Relaxed crystal structures

Ca2SiS4 (Pnma), relaxed in HSE06:
{"group": "Pnma", "cell": {"a": 13.682, "b": 8.214, "c": 6.205}, "sites": [["Ca", "4a", 0, 0, 0], ["Ca", "4c", 0.2268, 0.25, 0.485], ["Si", "4c", 0.4065, 0.25, 0.9066], ["S", "4c", 0.0519, 0.25, 0.7209], ["S", "4c", 0.4065, 0.25, 0.247], ["S", "8d", 0.1663, 0.5446, 0.2693]]}

Sr2SiO4 (Pnma), relaxed in HSE06:
{"group": "Pnma", "cell": {"a": 11.833, "b": 7.231, "c": 5.251}, "sites": [["Sr", "4a", 0, 0, 0], ["Sr", "4c", 0.2826, 0.25, 0.9895], ["Si", "4c", 0.0979, 0.25, 0.4298], ["O", "4c", 0.0937, 0.25, 0.7401], ["O", "4c", 0.4689, 0.25, 0.192], ["O", "8d", 0.1615, 0.0675, 0.3091]]}

MgZnSiO4 (Pnma), relaxed in HSE06:
{"group": "Pnma", "cell": {"a": 10.237, "b": 6.009, "c": 4.769}, "sites": [["Mg", "4a", 0, 0, 0], ["Zn", "4c", 0.281, 0.25, 0.9875], ["Si", "4c", 0.094, 0.25, 0.4264], ["O", "4c", 0.0888, 0.25, 0.7644], ["O", "4c", 0.4482, 0.25, 0.2257], ["O", "8d", 0.1619, 0.0327, 0.2787]]}

KLaSiO4 (Pnma), relaxed in HSE06:
{"group": "Pnma", "cell": {"a": 11.843, "b": 6.908, "c": 5.514}, "sites": [["K", "4a", 0, 0, 0], ["La", "4c", 0.2874, 0.25, 0.0114], ["Si", "4c", 0.1119, 0.25, 0.4519], ["O", "4c", 0.1309, 0.25, 0.7425], ["O", "4c", 0.4788, 0.25, 0.1229], ["O", "8d", 0.1763, 0.0648, 0.3202]]}

SrCaSiO4 (Pnma), relaxed in HSE06:
{"group": "Pnma", "cell": {"a": 11.776, "b": 7.002, "c": 5.094}, "sites": [["Ca", "4a", 0, 0, 0], ["Sr", "4c", 0.2806, 0.25, 0.9793], ["Si", "4c", 0.0882, 0.25, 0.4193], ["O", "4c", 0.082, 0.25, 0.7382], ["O", "4c", 0.461, 0.25, 0.2185], ["O", "8d", 0.1527, 0.0621, 0.296]]}

BaCaSiO4 (Pnma), relaxed in HSE06:
{"group": "Pnma", "cell": {"a": 12.262, "b": 7.296, "c": 5.09}, "sites": [["Ca", "4a", 0, 0, 0], ["Ba", "4c", 0.2809, 0.25, 0.9575], ["Si", "4c", 0.08, 0.25, 0.4128], ["O", "4c", 0.0691, 0.25, 0.7311], ["O", "4c", 0.4595, 0.25, 0.2344], ["O", "8d", 0.1442, 0.0696, 0.2967]]}

BaSrSiO4 (Pnma), relaxed in HSE06:
{"group": "Pnma", "cell": {"a": 12.359, "b": 7.529, "c": 5.25}, "sites": [["Sr", "4a", 0, 0, 0], ["Ba", "4c", 0.2827, 0.25, 0.9731], ["Si", "4c", 0.0894, 0.25, 0.4234], ["O", "4c", 0.08, 0.25, 0.733], ["O", "4c", 0.4678, 0.25, 0.2094], ["O", "8d", 0.1527, 0.0744, 0.3104]]}

NaYSiO4 (Pnma), relaxed in r2SCAN:
{"group": "Pnma", "cell": {"a": 11.157, "b": 6.415, "c": 5.124}, "sites": [["Na", "4a", 0, 0, 0], ["Y", "4c", 0.2803, 0.25, -0.001], ["Si", "4c", 0.0989, 0.25, 0.4367], ["O", "4c", 0.112, 0.25, 0.7499], ["O", "4c", 0.462, 0.25, 0.1699], ["O", "8d", 0.1704, 0.0521, 0.2971]]}

CaLaSiO3N (Pnma), relaxed in HSE06:
{"group": "Pnma", "cell": {"a": 11.806, "b": 6.952, "c": 5.123}, "sites": [["Ca", "4a", 0, 0, 0], ["La", "4c", 0.288, 0.25, 0.9957], ["Si", "4c", 0.0873, 0.25, 0.4223], ["O", "4c", 0.0944, 0.25, 0.7414], ["N", "4c", 0.4564, 0.25, 0.2095], ["O", "8d", 0.161, 0.0639, 0.2963]]}
